Relaxed surfaces of NdRh2Ge2 (I4/mmm)

Miller indices refer to the conventional cell with roughly a = 4.2 Å, c = 10.4 Å. A slab's termination, or an adsorbate's site, needn't be the most stable one. Unless it was free, the lattice is the bulk crystal's, which may come from another functional.

A (001) slab with C added as an adsorbate (1 C, 8 Ge, 4 Nd and 8 Rh atoms), relaxed in RPBE with the first 13 atoms held:
21
Lattice="5.9499 0 0 0 5.9499 0 0 0 26.1503" pbc="T T F"
Nd 0 0 7.024
Ge 2.975 0 7.785
Ge 0 2.975 7.785
Rh 1.517 1.517 9.169
Rh 4.433 1.517 9.169
Rh 1.517 4.433 9.169
Rh 4.433 4.433 9.169
Ge 0 0 10.422
Ge 2.975 2.975 10.595
Nd 2.975 0 11.825
Nd 0 2.975 11.825
Ge 0 0 13.055
Ge 2.975 2.975 13.228
Rh 1.546 1.398 14.522
Rh 1.546 4.552 14.522
Rh 4.472 1.435 14.554
Rh 4.472 4.515 14.554
C 2.827 0 15.342
Ge 0.062 2.975 15.91
Nd 2.994 2.975 16.678
Ge 4.243 0 16.78

A (001) slab (8 Ge, 4 Nd and 8 Rh atoms), relaxed in RPBE with the first 13 atoms held:
20
Lattice="5.9499 0 0 0 5.9499 0 0 0 26.1503" pbc="T T F"
Nd 0 0 7.024
Ge 2.975 0 7.785
Ge 0 2.975 7.785
Rh 1.517 1.517 9.169
Rh 4.433 1.517 9.169
Rh 1.517 4.433 9.169
Rh 4.433 4.433 9.169
Ge 0 0 10.422
Ge 2.975 2.975 10.595
Nd 2.975 0 11.825
Nd 0 2.975 11.825
Ge 0 0 13.055
Ge 2.975 2.975 13.228
Rh 1.458 1.458 14.481
Rh 4.492 1.458 14.481
Rh 1.458 4.492 14.481
Rh 4.492 4.492 14.481
Ge 2.976 0 15.869
Ge 0 2.975 15.868
Nd 2.975 2.975 16.626

A (001) slab with CH3 added as an adsorbate (1 C, 8 Ge, 3 H, 4 Nd and 8 Rh atoms), relaxed in RPBE with the first 13 atoms held:
24
Lattice="5.9499 0 0 0 5.9499 0 0 0 26.1503" pbc="T T F"
Nd 0 0 7.024
Ge 2.975 0 7.785
Ge 0 2.975 7.785
Rh 1.517 1.517 9.169
Rh 4.433 1.517 9.169
Rh 1.517 4.433 9.169
Rh 4.433 4.433 9.169
Ge 0 0 10.422
Ge 2.975 2.975 10.595
Nd 2.975 0 11.825
Nd 0 2.975 11.825
Ge 0 0 13.055
Ge 2.975 2.975 13.228
Rh 4.494 1.456 14.45
Rh 1.456 1.456 14.451
Rh 1.456 4.494 14.452
Rh 4.494 4.494 14.451
Ge 2.975 0.001 15.781
Ge 5.949 2.975 15.781
Nd 2.969 2.981 16.939
C 2.901 3.053 19.384
H 2.117 3.746 19.744
H 2.682 2.063 19.828
H 3.858 3.396 19.82

A (001) slab with CH3 added as an adsorbate (1 C, 8 Ge, 3 H, 4 Nd and 8 Rh atoms), relaxed in RPBE with the first 13 atoms held:
24
Lattice="5.9499 0 0 0 5.9499 0 0 0 26.1503" pbc="T T F"
Nd 0 0 7.024
Ge 2.975 0 7.785
Ge 0 2.975 7.785
Rh 1.517 1.517 9.169
Rh 4.433 1.517 9.169
Rh 1.517 4.433 9.169
Rh 4.433 4.433 9.169
Ge 0 0 10.422
Ge 2.975 2.975 10.595
Nd 2.975 0 11.825
Nd 0 2.975 11.825
Ge 0 0 13.055
Ge 2.975 2.975 13.228
Rh 1.451 1.469 14.507
Rh 4.5 1.468 14.5
Rh 1.451 4.481 14.507
Rh 4.5 4.482 14.5
Ge 2.978 0 15.81
Ge 5.948 2.975 15.939
Nd 2.983 2.975 16.623
C 3.018 0 17.94
H 3.594 0.858 18.339
H 3.594 5.092 18.339
H 2.007 0 18.368
